Relaxed crystal structures

CaTiO3 (Pm-3m), relaxed in HSE06:
{"group": "Pm-3m", "cell": {"a": 3.842}, "sites": [["Ca", "1a", 0, 0, 0], ["Ti", "1b", 0.5, 0.5, 0.5], ["O", "3c", 0, 0.5, 0.5]]}

CaNbO4 (P-1), relaxed in HSEsol:
{"group": "P-1", "cell": {"a": 5.239, "b": 5.367, "c": 6.335, "alpha": 71.23, "beta": 78.7, "gamma": 83.24}, "sites": [["Ca", "2i", 0.2051, 0.4262, 0.235], ["Nb", "2i", 0.2713, 0.0795, 0.8507], ["O", "2i", 0.0148, 0.8058, 0.9271], ["O", "2i", 0.1735, 0.342, 0.6188], ["O", "2i", 0.49, 0.0547, 0.386], ["O", "2i", 0.4968, 0.7545, 0.0402]]}

CaNbO4 (P21/c), relaxed in HSEsol:
{"group": "P2_1/c", "cell": {"a": 7.719, "b": 5.703, "c": 7.377, "beta": 118.2}, "sites": [["Ca", "4e", 0.3695, 0.776, 0.2576], ["Nb", "4e", 0.1654, 0.2295, 0.353], ["O", "4e", 0.2072, 0.1365, 0.1199], ["O", "4e", 0.077, 0.5826, 0.2429], ["O", "4e", 0.4563, 0.4104, 0.4225], ["O", "4e", 0.3222, -0.0072, 0.502]]}

Cs2CaTe2 (Ibam), relaxed in HSE06:
{"group": "Ibam", "cell": {"a": 8.526, "b": 15.373, "c": 7.769}, "sites": [["Cs", "8j", 0.1525, 0.3529, 0], ["Ca", "4a", 0, 0, 0.25], ["Te", "8j", 0.2029, 0.1047, 0]]}

Cs2CaTe2 (Ibam), relaxed in HSEsol:
{"group": "Ibam", "cell": {"a": 8.354, "b": 15.193, "c": 7.659}, "sites": [["Cs", "8j", 0.1546, 0.353, 0], ["Ca", "4a", 0, 0, 0.25], ["Te", "8j", 0.2045, 0.1057, 0]]}

SrCaSi (Pnma), relaxed in HSE06:
{"group": "Pnma", "cell": {"a": 8.102, "b": 4.933, "c": 9.128}, "sites": [["Sr", "4c", 0.0218, 0.25, 0.1787], ["Ca", "4c", 0.1475, 0.25, 0.5733], ["Si", "4c", 0.2674, 0.25, 0.8941]]}
